Relaxed crystal structures

K3Fe2S4 (P-1), relaxed in r2SCAN:
{"group": "P-1", "cell": {"a": 7.299, "b": 7.539, "c": 11.551, "alpha": 66.37, "beta": 91.17, "gamma": 61.64}, "sites": [["Fe", "2i", -0.0161, -0.0224, 0.1302], ["Fe", "2i", -0.0147, -0.0213, 0.3813], ["S", "2i", 0.0746, 0.2057, 0.9693], ["S", "2i", 0.0058, 0.254, 0.4125], ["S", "2i", 0.6981, 0.1409, 0.2093], ["S", "2i", 0.2629, 0.7708, 0.3124], ["K", "2i", 0.7776, 0.7236, 0.8088], ["K", "2i", 0.5594, 0.6597, 0.1223], ["K", "2i", 0.6862, 0.6708, 0.4576]]}

Na8Fe3S8 (C2), relaxed in r2SCAN:
{"group": "C2", "cell": {"a": 8.484, "b": 11.408, "c": 11.699, "beta": 134.07}, "sites": [["Fe", "2a", 0, 0, 0], ["Fe", "4c", -0.0034, -0.0063, 0.2363], ["S", "4c", 0.2186, 0.106, 0.2312], ["S", "4c", 0.7697, 0.894, -0.0014], ["S", "4c", 0.797, 0.1078, 0.252], ["S", "4c", 0.1954, 0.8704, 0.4466], ["Na", "4c", 0.2297, 0.3577, 0.2718], ["Na", "4c", 0.8522, 0.6538, 0.0502], ["Na", "4c", 0.8581, 0.3465, 0.3037], ["Na", "4c", 0.2206, 0.6209, 0.4547]]}

Li5Fe3S6 (Cm), relaxed in r2SCAN:
{"group": "Cm", "cell": {"a": 6.876, "b": 11.51, "c": 6.3, "beta": 91.02}, "sites": [["Fe", "2a", 0.167, 0, 0.625], ["Fe", "4b", 0.311, 0.1661, 0.3749], ["S", "2a", 0.1479, 0, 0.2479], ["S", "4b", 0.1236, 0.3194, 0.2627], ["S", "4b", 0.3155, 0.167, 0.7457], ["S", "2a", 0.8575, 0, 0.7466], ["Li", "4b", 0.1509, 0.3441, 0.6641], ["Li", "2a", 0.8044, 0, 0.3466], ["Li", "4b", 0.0079, 0.1614, 0.9711]]}

K8Fe3S8 (C2), relaxed in r2SCAN:
{"group": "C2", "cell": {"a": 9.212, "b": 12.569, "c": 12.533, "beta": 133.72}, "sites": [["Fe", "2a", 0, 0, 0], ["Fe", "4c", -0.0061, -0.0075, 0.232], ["S", "4c", 0.1928, 0.0948, 0.2188], ["S", "4c", 0.7924, 0.9052, 0.0077], ["S", "4c", 0.8135, 0.0981, 0.2502], ["S", "4c", 0.1729, 0.8746, 0.4239], ["K", "4c", 0.2157, 0.3547, 0.2586], ["K", "4c", 0.854, 0.6575, 0.0606], ["K", "4c", 0.8615, 0.3444, 0.2989], ["K", "4c", 0.2124, 0.6179, 0.4555]]}
